Relaxed point defects in YZrO3 (C2)

Each is one defect in a periodic cell, named by the atoms that it adds and removes. Nearby atoms may have rearranged, and its site needn't be the most stable one. Unless it was free, the lattice is the bulk crystal's, which may come from another functional.

One interstitial Ag atom (AgO48Y16Zr16, charge +1), loosely relaxed in r2SCAN:
81
Lattice="0 10.2915 0 7.2802 0 -7.337 -7.3758 0 -7.332" pbc="T T T"
Y -0.182 5.158 -14.529
O 0.051 8.809 -13.126
O -0.035 1.498 -12.898
Zr 1.728 7.558 -12.759
Y -1.731 7.481 -12.553
O 0.243 6.227 -12.378
O 1.674 3.692 -11.274
Y -0.057 10.161 -11.274
O 2.014 0.933 -11.234
O -2.129 3.391 -10.909
O 1.774 8.523 -10.884
Zr 3.612 9.908 -10.928
Y -0.26 4.831 -10.769
O -2.199 6.1 -10.567
O -1.792 8.756 -10.644
Zr -3.867 4.798 -10.337
O 3.696 6.074 -9.535
Y 1.716 2.194 -9.398
O -0.126 0.816 -9.33
O -3.462 0.874 -9.324
Zr -1.801 2.142 -9.309
O 3.506 3.483 -9.25
Y -5.313 2.142 -9.085
Zr 5.219 2.139 -9.141
O -0.014 6.516 -9.142
Zr -2.136 7.405 -9.014
Y 2 7.436 -8.984
O -0.141 3.527 -8.907
O -3.872 8.635 -8.875
O 3.895 8.811 -8.949
O -3.451 3.551 -8.638
O 5.745 3.638 -7.86
Zr 3.903 4.867 -7.658
O 5.349 6.599 -7.467
O 5.193 0.804 -7.412
O 1.829 1.209 -7.378
O -2.16 5.939 -7.353
O -1.867 1.252 -7.315
Y -0.02 5.137 -7.331
O 2.12 5.939 -7.268
O -5.542 6.543 -7.275
O -1.664 8.745 -7.336
Zr -3.397 10.146 -7.318
Zr 3.356 10.116 -7.329
Y -0.004 10.212 -7.316
O -5.251 0.815 -7.235
Zr -4.067 5.003 -7.192
O 1.663 8.726 -7.215
O -5.759 3.676 -7.144
O 3.219 3.314 -6.396
O 0.113 3.56 -5.754
O -3.931 8.833 -5.756
O 3.838 8.613 -5.681
Y 5.226 2.22 -5.574
O -3.473 3.549 -5.629
Zr -5.278 2.263 -5.541
O 0.094 6.578 -5.538
Y -2.075 7.325 -5.531
Zr 2.156 7.277 -5.502
Zr 1.773 2.229 -5.377
O 0.123 0.845 -5.331
O 3.39 0.865 -5.312
Y -1.732 2.17 -5.306
Ag 4.752 4.981 -5.306
O -4.023 6.117 -5.171
O 1.78 8.72 -3.971
Y 0.072 4.959 -3.919
O -1.839 8.602 -3.792
Zr -3.425 4.645 -3.744
O 2.102 6.114 -3.735
Zr 3.64 9.941 -3.674
O 1.942 3.455 -3.572
O -2.061 0.909 -3.49
O -1.682 3.556 -3.476
Y 0.002 10.075 -3.422
Zr -1.76 7.334 -2.07
O -0.108 6.015 -1.992
Y 1.708 7.421 -1.994
O -0.033 1.416 -1.818
O -0.127 8.734 -1.588
Y 0.007 0.06 -0.028

One interstitial Ag atom (AgO48Y16Zr16, charge +3), loosely relaxed in r2SCAN:
81
Lattice="0 10.2915 0 7.2802 0 -7.337 -7.3758 0 -7.332" pbc="T T T"
O 0.093 8.591 -13.099
O 0.011 1.219 -12.991
O -0.043 5.956 -12.64
Y -1.837 7.342 -12.604
Zr 1.735 7.273 -12.573
Ag 1.479 4.026 -12.023
Y 0.023 10.066 -11.299
O 2.11 0.984 -11.236
O -1.955 3.504 -11.167
O 1.838 8.644 -10.897
O 1.814 6.027 -10.807
Zr 3.61 9.914 -10.768
O -1.731 8.762 -10.702
Y -0.414 5.103 -10.565
O -2.412 6.154 -10.623
O -3.472 0.867 -9.416
O -0.128 0.892 -9.404
Zr -1.825 2.182 -9.428
Y 1.693 2.255 -9.423
Y -5.336 2.155 -9.19
O 3.871 6.068 -9.193
Zr 5.187 2.19 -9.112
Zr -2.034 7.519 -9.083
O 3.464 3.525 -9.004
O -3.522 3.733 -9.041
O -0.135 6.718 -9.008
Y 2.018 7.358 -9.05
O -3.867 8.541 -9.036
O -0.175 3.61 -8.934
O 3.917 8.764 -8.893
O -2.25 5.931 -7.566
O -5.316 0.575 -7.483
O 5.158 0.783 -7.454
O -1.928 1.236 -7.396
O 1.853 1.303 -7.375
O -5.733 3.463 -7.38
O 5.627 3.587 -7.428
O -5.386 6.247 -7.399
O -1.66 8.754 -7.395
Zr -3.414 10.025 -7.398
Y -0.024 10.277 -7.397
Y -7.349 5.044 -7.33
Zr 3.947 4.966 -7.317
Y -0.067 5.133 -7.295
O 5.442 6.432 -7.306
Zr 3.322 10.104 -7.312
Zr -3.954 4.723 -7.247
O 2.056 5.909 -7.216
O 1.621 8.752 -7.227
O -4.059 8.52 -6.006
O -3.561 3.248 -5.901
Zr -5.197 1.803 -5.784
O 0.033 3.536 -5.761
O 3.381 3.582 -5.766
O 3.802 8.616 -5.694
Y 5.318 2.149 -5.596
Y -2.14 7.335 -5.598
O 0.004 6.554 -5.521
Zr 2.061 7.333 -5.537
O 0.066 0.814 -5.373
O 3.425 0.882 -5.355
Zr 1.72 2.141 -5.33
Y -1.771 2.151 -5.325
O -3.776 5.859 -5.332
O 1.748 8.731 -3.963
Zr 3.599 4.623 -3.94
Y 0.048 4.922 -3.937
O 2.104 6.078 -3.792
O -1.885 8.59 -3.785
Zr 3.612 9.915 -3.714
O 1.801 3.445 -3.645
O -2.102 0.961 -3.463
Zr -3.447 4.902 -3.498
O -1.788 3.618 -3.442
Y -0.059 10.081 -3.449
Zr -1.762 7.325 -2.055
O -0.117 5.971 -2.013
Y 1.674 7.389 -2.03
O -0.088 1.402 -1.818
O -0.086 8.658 -1.665
Y -0.058 10.169 -0.063

One interstitial Ag atom (AgO48Y16Zr16, charge -1), loosely relaxed in r2SCAN:
81
Lattice="0 10.2915 0 7.2802 0 -7.337 -7.3758 0 -7.332" pbc="T T T"
Y -0.118 5.124 -14.622
O -0.004 8.718 -13.113
O -0.066 1.385 -12.972
O -0.121 6.101 -12.586
Y -1.911 7.43 -12.611
Zr 1.653 7.357 -12.618
Ag 1.531 4.483 -11.912
O 1.902 0.809 -11.338
Y -0.104 10.12 -11.325
O -1.992 3.506 -11.166
O 1.707 8.529 -10.882
O -2.384 6.214 -10.737
O -1.937 8.806 -10.691
Y -0.543 5.071 -10.554
Y 1.776 2.297 -9.566
O -3.486 0.88 -9.376
O -0.143 0.914 -9.414
Zr -1.847 2.194 -9.425
O 3.837 6.089 -9.303
Y -5.342 2.195 -9.152
Zr 5.073 2.188 -9.21
O -3.456 3.659 -9.092
O -0.195 6.69 -9.064
Y 1.975 7.342 -9.08
Zr -2.259 7.457 -9.04
O 3.867 8.79 -8.963
O -0.23 3.606 -8.932
O 3.433 3.567 -8.78
O -3.964 8.659 -8.833
O 5.124 0.825 -7.481
O -5.774 3.671 -7.549
O -2.204 5.952 -7.452
Y -0.054 0.043 -7.391
O -1.917 1.287 -7.372
O 1.813 1.355 -7.426
O 5.605 3.671 -7.356
Zr -4.045 4.916 -7.438
O -1.71 8.785 -7.371
Zr 3.289 10.17 -7.418
O -5.263 0.767 -7.318
Zr 3.911 5 -7.279
Y -0.076 5.15 -7.313
O 2.033 5.953 -7.253
O -5.516 6.468 -7.266
O 5.388 6.504 -7.326
O 1.579 8.79 -7.326
Zr -3.404 10.122 -7.323
O -3.474 3.314 -6.267
O 0.011 3.593 -5.754
O 3.77 8.716 -5.796
O 3.291 3.667 -5.72
O -4.019 8.744 -5.727
Zr -5.106 2.074 -5.615
Y 5.243 2.233 -5.617
O -0.005 6.637 -5.594
Y -2.138 7.32 -5.574
Zr 2.049 7.415 -5.602
O 0.048 0.874 -5.352
O 3.365 0.942 -5.394
Zr 1.689 2.237 -5.318
Y -1.88 2.207 -5.219
O -3.875 5.962 -5.227
O 1.799 8.77 -3.964
Y 0.051 5.009 -3.949
O 2.031 6.149 -3.935
O -3.724 2.674 -3.8
O -1.833 8.551 -3.802
Zr 3.612 10.025 -3.751
Zr 3.533 4.752 -3.702
Zr -3.695 9.906 -3.712
O 1.74 3.491 -3.583
Zr -3.346 4.754 -3.5
O -2.034 0.789 -3.392
Y -0.028 10.099 -3.421
O -1.505 3.627 -3.239
O -0.11 6.038 -1.993
Zr -1.767 7.385 -2.041
Y 1.726 7.365 -2.047
O -0.063 1.413 -1.805
O -0.101 8.72 -1.613
Y -0.024 0.028 -0.04

One interstitial Ag atom (AgO48Y16Zr16, atomic moments summing to 0.6 μB), relaxed in r2SCAN:
81
Lattice="0 10.2915 0 7.2802 0 -7.337 -7.3758 0 -7.332" pbc="T T T"
Y -0.172 5.154 -14.535
O 0.046 8.812 -13.124
O -0.037 1.49 -12.89
Zr 1.727 7.55 -12.753
Y -1.739 7.473 -12.556
O 0.241 6.228 -12.37
O 1.671 3.687 -11.265
Y -0.068 10.154 -11.274
O 2.01 0.931 -11.228
Zr -3.731 9.945 -10.993
O -2.114 3.385 -10.893
O 1.77 8.534 -10.879
Zr 3.615 9.913 -10.943
Y -0.268 4.818 -10.779
O -2.182 6.105 -10.581
O -1.812 8.757 -10.65
Zr -3.866 4.829 -10.31
O 3.695 6.078 -9.538
Y 1.72 2.193 -9.396
O -0.12 0.804 -9.326
O -3.47 0.886 -9.314
Zr -1.796 2.131 -9.312
O 3.507 3.484 -9.258
Zr 5.218 2.141 -9.141
Y -5.313 2.186 -9.08
O -0.011 6.503 -9.145
Zr -2.162 7.381 -9.004
Y 1.993 7.432 -8.989
O -0.132 3.517 -8.905
O -3.882 8.652 -8.875
O 3.893 8.814 -8.949
O -3.416 3.544 -8.63
O 5.751 3.648 -7.88
Zr 3.905 4.874 -7.659
O 5.348 6.6 -7.465
O 5.198 0.805 -7.408
O 1.828 1.199 -7.381
O -1.862 1.251 -7.312
Zr -4.082 5.014 -7.26
Y -0.021 5.134 -7.334
O -2.139 5.939 -7.336
O 2.114 5.939 -7.278
O -5.561 6.579 -7.269
O -1.673 8.747 -7.329
Zr -3.398 10.15 -7.314
Zr 3.359 10.112 -7.326
Y -0.007 10.203 -7.311
O -5.251 0.82 -7.235
O 1.663 8.725 -7.226
O -5.785 3.645 -7.089
O 3.223 3.305 -6.416
O 0.111 3.554 -5.758
O -3.935 8.836 -5.751
O 3.846 8.624 -5.7
Y 5.229 2.222 -5.567
O -3.473 3.545 -5.616
Zr -5.269 2.268 -5.536
O 0.092 6.563 -5.539
Y -2.077 7.315 -5.531
Zr 2.171 7.266 -5.504
Zr 1.775 2.226 -5.379
O 0.123 0.84 -5.33
O 3.393 0.866 -5.307
Y -1.734 2.17 -5.304
Ag 4.739 4.976 -5.308
O -4.031 6.124 -5.164
O 1.798 8.726 -3.972
Y 0.085 4.954 -3.916
Zr -3.425 4.641 -3.756
O -1.835 8.603 -3.796
O 2.073 6.126 -3.739
O 1.969 3.436 -3.616
O -2.053 0.906 -3.486
O -1.676 3.555 -3.477
Y 0.019 10.08 -3.417
Zr -1.768 7.337 -2.073
O -0.134 6.029 -2.002
Y 1.707 7.407 -1.989
O -0.029 1.428 -1.813
O -0.127 8.743 -1.588
Y 0.014 0.063 -0.026

One interstitial Ag atom (AgO48Y16Zr16, charge +2, atomic moments summing to 0.6 μB), loosely relaxed in r2SCAN:
81
Lattice="0 10.2915 0 7.2802 0 -7.337 -7.3758 0 -7.332" pbc="T T T"
O 0.1 8.604 -13.103
O 0.005 1.224 -12.996
O -0.014 5.983 -12.635
Y -1.849 7.333 -12.625
Zr 1.736 7.276 -12.556
Ag 1.455 4.023 -12.008
Y 0.008 10.066 -11.303
O 2.106 0.98 -11.236
O -2 3.467 -11.11
O 1.835 8.642 -10.896
O 1.82 6.016 -10.802
Zr 3.61 9.914 -10.763
O -1.725 8.752 -10.701
Y -0.457 5.092 -10.576
O -2.442 6.165 -10.629
O -3.466 0.84 -9.411
O -0.127 0.877 -9.398
Zr -1.833 2.176 -9.409
Y 1.693 2.25 -9.421
Y -5.309 2.172 -9.196
O 3.882 6.06 -9.198
Zr 5.189 2.201 -9.112
Y 2.022 7.344 -9.054
Zr -2.038 7.524 -9.086
O 3.468 3.508 -9.037
O -0.144 6.706 -9.025
O -3.871 8.537 -9.025
O -3.462 3.627 -8.889
O -0.178 3.605 -8.94
O 3.921 8.761 -8.9
O -2.252 5.933 -7.56
O -5.315 0.585 -7.478
O 5.161 0.785 -7.456
O 5.655 3.572 -7.47
O -1.929 1.233 -7.376
O 1.845 1.301 -7.374
O -5.731 3.459 -7.355
O -5.379 6.236 -7.409
O -1.659 8.754 -7.397
Zr -3.418 10.026 -7.391
Y -0.02 10.276 -7.391
Zr 3.961 4.982 -7.275
Y -7.356 5.052 -7.317
Y -0.069 5.133 -7.306
O 5.469 6.489 -7.333
O 1.62 8.761 -7.256
Zr 3.322 10.108 -7.318
Zr -3.95 4.715 -7.217
O 2.036 5.916 -7.241
O -4.055 8.531 -6.004
Zr -5.208 1.815 -5.78
O -3.573 3.281 -5.797
O 0.028 3.532 -5.771
O 3.325 3.549 -5.843
O 3.797 8.633 -5.712
Y 5.313 2.172 -5.598
Y -2.135 7.335 -5.599
Zr 2.056 7.33 -5.553
O -0.01 6.547 -5.535
O 0.068 0.812 -5.365
O 3.428 0.889 -5.365
Y -1.772 2.149 -5.315
Zr 1.725 2.148 -5.32
O -3.781 5.884 -5.323
Zr 3.623 4.701 -4.073
O 1.756 8.743 -3.959
Y 0.054 4.917 -3.944
O 2.069 6.094 -3.806
O -1.88 8.591 -3.789
O 1.821 3.456 -3.655
Zr 3.599 9.923 -3.722
O -2.099 0.954 -3.461
Zr -3.444 4.888 -3.501
O -1.765 3.609 -3.437
Y -0.049 10.083 -3.44
Zr -1.757 7.315 -2.055
O -0.112 5.96 -2.015
Y 1.679 7.375 -2.036
O -0.072 1.405 -1.822
O -0.079 8.655 -1.665
Y -0.058 10.173 -0.066

One interstitial C atom (CO48Y16Zr16, charge +2), loosely relaxed in r2SCAN:
81
Lattice="0 10.2915 0 7.2802 0 -7.337 -7.3758 0 -7.332" pbc="T T T"
Y -0.104 5.147 -14.556
O 0.032 8.752 -13.138
Zr 1.703 7.49 -12.872
O -0.206 1.278 -12.794
Zr 1.683 2.294 -12.824
Y -1.849 7.351 -12.65
O 0.137 6.176 -12.481
O 2.103 0.898 -11.257
O 1.097 3.472 -11.307
Y 0.11 9.999 -11.231
O -2.189 3.205 -10.932
O 1.828 8.521 -10.915
Y -0.488 4.844 -10.817
O -1.808 8.917 -10.835
O -2.43 6.177 -10.731
Zr 3.611 9.854 -10.647
O -3.401 0.897 -9.488
O -0.261 0.905 -9.374
Y 1.643 2.271 -9.422
O 3.785 6.049 -9.392
O -0.099 6.596 -9.251
Zr 5.199 2.174 -9.159
O 3.496 3.429 -9.236
Zr -1.947 7.535 -9.208
Y -5.292 2.255 -9.081
Zr -1.91 2.351 -9.071
O -3.899 8.641 -9.114
Y 2.007 7.346 -9.022
O -0.271 3.611 -8.851
O 3.892 8.743 -8.865
O -3.444 3.519 -8.428
O -2.588 6.256 -7.81
O 5.65 3.592 -7.628
Zr -3.466 10.007 -7.581
O 5.183 0.812 -7.46
O -1.648 8.814 -7.549
O 5.416 6.549 -7.386
Y -0.031 0.013 -7.327
O 1.884 1.298 -7.333
Zr 3.951 5.017 -7.33
Y -0.26 5.171 -7.253
O 2.025 5.94 -7.297
O -5.431 6.464 -7.339
O 1.616 8.785 -7.325
Zr 3.346 10.132 -7.317
O -5.214 0.802 -7.197
O -2.061 1.209 -7.184
O -5.84 3.576 -7.088
Zr -3.743 4.799 -6.824
O 3.314 3.562 -5.953
O -3.966 8.821 -5.985
O 0.407 3.546 -5.822
Y 5.272 2.389 -5.734
O 3.738 8.651 -5.677
C -1.966 4.87 -5.643
O 0.06 6.843 -5.609
Y -2.13 7.299 -5.604
Zr 2.058 7.315 -5.624
O 0.1 0.894 -5.329
O 3.596 0.914 -5.288
Zr 1.808 2.157 -5.262
Y -1.617 2.477 -5.33
O -3.788 3.121 -5.228
O -4.247 6.1 -4.893
Zr 3.64 4.759 -4.193
Y 0.004 5.015 -4.048
O 1.69 8.752 -3.956
O 2.094 6.12 -3.873
O -1.938 8.582 -3.755
Zr -3.207 4.718 -3.702
Zr 3.407 9.836 -3.735
O -2.189 0.95 -3.591
O 1.987 3.449 -3.589
Y -0.109 10.107 -3.435
O -1.452 3.514 -3.254
Zr -1.757 7.264 -2.087
O -0.072 5.969 -1.994
Y 1.663 7.35 -2.05
O -0.038 1.395 -1.812
O -0.076 8.699 -1.626
Y -0.008 10.288 -0.049

One interstitial C atom (CO48Y16Zr16, charge +4), loosely relaxed in r2SCAN:
81
Lattice="0 10.2915 0 7.2802 0 -7.337 -7.3758 0 -7.332" pbc="T T T"
O 0.374 8.702 -13.141
O 0.011 1.721 -12.932
O 0.054 6.042 -12.655
Y -1.647 7.616 -12.653
Zr 1.76 7.306 -12.592
Y -0.049 10.167 -11.382
O 1.638 3.606 -11.289
O 2.076 0.977 -11.2
O -1.997 3.443 -11.085
Zr 3.378 4.668 -11.061
Zr -3.277 9.84 -11.058
O -2.222 6.115 -10.868
O 1.945 8.599 -10.896
Y -0.159 4.968 -10.757
Zr -3.706 4.717 -10.62
O -1.514 8.686 -10.542
O 3.96 6.066 -9.524
O -3.565 0.884 -9.399
O -0.125 0.85 -9.359
Zr -1.822 2.126 -9.42
Y 1.607 2.237 -9.384
Zr 5.381 2.388 -9.21
O 3.443 3.5 -9.13
O -0.075 6.56 -9.109
Zr -2.088 7.315 -9.121
Y 2.053 7.395 -9.057
Zr 5.44 7.503 -9.08
O -3.802 8.587 -9.086
Y -5.308 2.217 -8.998
O -0.14 3.556 -8.949
O -3.433 3.584 -8.841
O 3.908 8.714 -8.525
O 4.753 1.103 -7.821
O 5.685 3.673 -7.563
Zr 3.875 4.863 -7.59
O -1.934 1.297 -7.375
O 1.904 1.315 -7.366
Y -0.016 5.132 -7.366
O -2.127 5.927 -7.435
O -1.67 8.757 -7.424
Zr -3.417 10.113 -7.431
O -5.711 3.634 -7.295
Zr -3.978 4.972 -7.303
Y -7.356 5.166 -7.318
O -5.428 6.443 -7.31
Y 0.005 10.286 -7.321
Y 7.068 0.032 -7.232
O -5.269 0.787 -7.246
O 2.147 5.954 -7.191
O 5.286 6.392 -7.22
O 1.54 8.72 -7.09
Zr 3.596 9.932 -6.849
O 3.33 3.625 -6.044
O -3.933 8.733 -5.86
O 0.079 3.576 -5.787
O -3.591 3.492 -5.666
Y -2.065 7.409 -5.696
Zr -5.297 2.199 -5.606
Y 5.184 2.161 -5.604
Zr 1.748 2.318 -5.551
C 5.365 10.02 -5.627
Zr 1.755 7.45 -5.463
O -0.122 6.413 -5.434
O 0.087 0.919 -5.25
Y -1.784 2.244 -5.328
O -3.746 6.043 -5.267
O 3.581 8.24 -5.262
O 3.043 0.91 -4.917
Zr -3.716 9.872 -4.095
Y 0.191 4.839 -3.876
O 2.173 6.046 -3.899
O 1.273 8.666 -3.924
O -2.006 8.497 -3.706
O 1.898 3.348 -3.584
O -1.755 3.774 -3.508
O -2.302 1.005 -3.44
Y -0.318 10.036 -3.399
Y 1.717 7.405 -2.06
O -0.195 6.067 -2.041
O -0.029 1.461 -1.895
O -0.204 8.763 -1.507

One interstitial C atom (CO48Y16Zr16), loosely relaxed in r2SCAN:
81
Lattice="0 10.2915 0 7.2802 0 -7.337 -7.3758 0 -7.332" pbc="T T T"
O 0.005 8.661 -13.081
O -0.008 1.379 -12.882
O 0.015 5.937 -12.652
Y -1.847 7.197 -12.599
Zr 1.661 7.301 -12.631
O 1.588 3.596 -11.305
Y 0.009 10.084 -11.243
O 2.079 0.971 -11.091
O -1.946 3.418 -11.091
Zr 3.382 4.823 -11.038
O 1.814 8.637 -10.991
Zr -3.526 9.792 -10.906
Zr -3.726 4.867 -10.786
Y -0.109 4.955 -10.695
O -1.77 8.703 -10.703
O -2.045 6.069 -10.644
O 3.69 3.289 -9.524
O -3.583 0.944 -9.427
Zr -1.822 2.165 -9.377
O 3.759 6.052 -9.419
O -0.138 0.841 -9.3
Y 1.676 2.336 -9.272
Zr 5.431 2.252 -9.116
O -0.049 6.605 -9.097
Y 2.017 7.481 -9.115
Y -5.299 2.273 -9.025
Zr -2.107 7.311 -9.015
O -3.789 8.672 -8.99
O -0.186 3.55 -8.942
O -3.429 3.609 -8.814
O 3.888 8.767 -8.659
O 1.977 1.016 -7.489
O -1.597 8.694 -7.503
O 5.163 0.765 -7.429
O 5.546 3.556 -7.389
Zr 3.772 4.985 -7.409
O -2.081 5.871 -7.376
O 2.046 6.165 -7.383
O 5.454 6.48 -7.399
O -5.241 0.809 -7.255
O -1.897 1.386 -7.347
O -5.717 3.605 -7.272
Zr -3.974 4.977 -7.288
Y 0.109 5.11 -7.346
Y 7.242 5.09 -7.339
O -5.525 6.406 -7.31
Y -7.346 10.22 -7.33
O 2.242 3.53 -7.229
Zr -3.33 10.137 -7.234
Y -0.036 10.216 -7.229
O 1.621 8.72 -7.05
Zr 3.387 9.907 -7.072
O -4.026 8.685 -5.888
O -0.031 3.602 -5.741
Zr 1.728 2.407 -5.617
O -3.539 3.47 -5.59
O 0.105 6.576 -5.553
Y -2.026 7.335 -5.595
Y 5.302 2.143 -5.515
Zr -5.226 2.153 -5.506
C 3.742 5.579 -5.455
Zr 2.163 7.146 -5.511
O 3.844 8.643 -5.507
O -3.902 6.073 -5.371
O 0.294 0.997 -5.244
O 3.343 1.047 -5.176
Y -1.755 2.177 -5.205
Zr -3.635 9.892 -4.136
Y 0.048 4.987 -3.913
O 1.796 8.97 -3.785
O 2.069 3.305 -3.748
O -2.001 8.489 -3.687
O 1.972 6.168 -3.631
Y -0.231 9.951 -3.485
O -2.263 0.901 -3.305
O -1.038 3.288 -3.203
O -0.108 5.994 -1.98
Zr -1.786 7.283 -1.99
O 0.101 1.224 -1.856
Y 1.744 7.46 -1.946
O -0.168 8.684 -1.599

One interstitial C atom (CO48Y16Zr16, charge +1, atomic moments summing to 0.6 μB), relaxed in r2SCAN:
81
Lattice="0 10.2915 0 7.2802 0 -7.337 -7.3758 0 -7.332" pbc="T T T"
Y -0.112 5.139 -14.565
O 0.036 8.745 -13.137
O -0.201 1.269 -12.776
Zr 1.676 2.293 -12.828
Y -1.851 7.357 -12.654
O 0.134 6.165 -12.499
O 2.118 0.903 -11.277
O 1.104 3.475 -11.308
Y 0.152 9.977 -11.207
O 1.87 8.446 -10.983
O -2.186 3.22 -10.933
Y -0.476 4.851 -10.819
O -1.779 8.913 -10.828
O -2.42 6.178 -10.733
Zr 3.584 9.884 -10.582
O -3.409 0.906 -9.492
O -0.312 0.952 -9.41
Y 1.649 2.254 -9.423
O 3.765 6.06 -9.393
O -0.085 6.615 -9.253
Zr 5.186 2.151 -9.151
O 3.489 3.441 -9.237
Zr -1.939 7.538 -9.211
Y -5.301 2.248 -9.084
Zr -1.914 2.369 -9.071
O -3.889 8.639 -9.13
Y 2.007 7.41 -8.994
O -0.277 3.633 -8.849
O 3.939 8.721 -8.813
O -3.471 3.532 -8.444
O -2.574 6.259 -7.808
O 5.637 3.593 -7.623
O -1.629 8.825 -7.564
Zr -3.458 10.009 -7.595
Y -0.01 0.026 -7.364
O 5.197 0.82 -7.43
O -5.426 6.429 -7.363
O 5.416 6.542 -7.387
Zr 3.323 10.15 -7.377
O 1.872 1.356 -7.324
Zr 3.942 5.022 -7.332
O 2.02 5.951 -7.297
O -5.212 0.796 -7.2
O -2.059 1.217 -7.193
Y -0.253 5.178 -7.248
O 1.595 8.762 -7.206
O -5.86 3.56 -7.097
Zr -3.738 4.799 -6.824
O -3.966 8.776 -6.059
O 3.314 3.571 -5.946
O 0.405 3.549 -5.818
Y 5.272 2.384 -5.729
C -1.962 4.866 -5.646
O 0.06 6.833 -5.583
Y -2.13 7.3 -5.596
Zr 2.064 7.322 -5.612
O 3.747 8.655 -5.638
Zr -5.574 7.479 -5.548
O 0.095 0.883 -5.343
O 3.588 0.932 -5.28
Zr 1.803 2.151 -5.263
Y -1.619 2.47 -5.328
O -3.79 3.119 -5.242
O -4.248 6.069 -4.926
Zr 3.641 4.759 -4.19
Y 0 5.007 -4.045
O 2.098 6.114 -3.851
O 1.683 8.748 -3.944
Zr -3.213 4.717 -3.698
O -1.943 8.579 -3.742
Zr 3.406 9.84 -3.749
O -2.176 0.953 -3.595
O 1.983 3.447 -3.587
Y -0.118 10.103 -3.44
O -1.464 3.514 -3.256
Zr -1.765 7.263 -2.091
O -0.079 5.97 -1.999
Y 1.663 7.35 -2.046
O -0.04 1.383 -1.809
O -0.075 8.696 -1.619
Y -0.015 10.284 -0.039

One interstitial C atom (CO48Y16Zr16, charge +3, atomic moments summing to 0.6 μB), loosely relaxed in r2SCAN:
81
Lattice="0 10.2915 0 7.2802 0 -7.337 -7.3758 0 -7.332" pbc="T T T"
Y -0.1 5.147 -14.561
O 0.028 8.746 -13.134
Zr 1.704 7.485 -12.872
O -0.208 1.275 -12.795
Zr 1.682 2.289 -12.81
Y -1.841 7.331 -12.664
O 0.138 6.167 -12.489
O 2.093 0.899 -11.251
O 1.099 3.476 -11.306
Y 0.112 9.998 -11.235
O -2.187 3.208 -10.936
O 1.825 8.523 -10.916
O -1.854 8.935 -10.854
Y -0.486 4.847 -10.816
O -2.433 6.182 -10.732
Zr 3.597 9.85 -10.648
O -3.466 0.912 -9.503
O -0.276 0.898 -9.375
Y 1.636 2.276 -9.422
O 3.78 6.045 -9.39
O -0.099 6.605 -9.257
Zr 5.206 2.177 -9.16
O 3.502 3.423 -9.229
Zr -1.95 7.523 -9.19
Zr -1.911 2.349 -9.083
O -3.883 8.637 -9.109
Y -5.306 2.314 -9.008
Y 2.007 7.35 -9.021
O 3.892 8.745 -8.864
O -0.287 3.613 -8.848
O -3.437 3.523 -8.423
O -2.574 6.251 -7.805
O 5.662 3.585 -7.628
Zr -3.47 10.007 -7.576
O 5.179 0.814 -7.457
O -1.644 8.815 -7.547
O 5.419 6.538 -7.391
Y -0.032 0.015 -7.321
O 1.884 1.307 -7.335
Zr 3.948 5.015 -7.346
Y -0.266 5.189 -7.262
O 2.023 5.949 -7.292
O -5.421 6.46 -7.34
O 1.62 8.792 -7.316
Zr 3.345 10.129 -7.321
O -5.221 0.804 -7.198
O -2.061 1.207 -7.192
O -5.836 3.569 -7.097
Zr -3.739 4.799 -6.813
O 3.309 3.567 -5.97
O -3.968 8.825 -5.984
O 0.413 3.564 -5.85
Y 5.271 2.387 -5.73
O 3.756 8.652 -5.671
C -1.963 4.87 -5.637
O 0.059 6.862 -5.593
Y -2.134 7.301 -5.602
Zr 2.058 7.318 -5.627
O 0.131 0.901 -5.301
Zr 1.799 2.208 -5.315
Y -1.62 2.477 -5.331
O 3.569 0.926 -5.242
O -3.787 3.118 -5.231
O -4.244 6.097 -4.892
Zr 3.641 4.76 -4.193
Y -0.004 5.023 -4.047
O 2.09 6.122 -3.874
O 1.735 8.805 -3.933
Zr -3.209 4.716 -3.699
O -1.936 8.583 -3.75
Zr 3.513 9.787 -3.749
O -2.198 0.945 -3.594
O 1.992 3.399 -3.593
Y -0.172 10.056 -3.451
O -1.447 3.509 -3.257
Zr -1.76 7.253 -2.081
O -0.068 5.968 -1.995
Y 1.67 7.349 -2.045
O -0.011 1.353 -1.851
O -0.074 8.689 -1.632
Y -0.011 10.279 -0.049
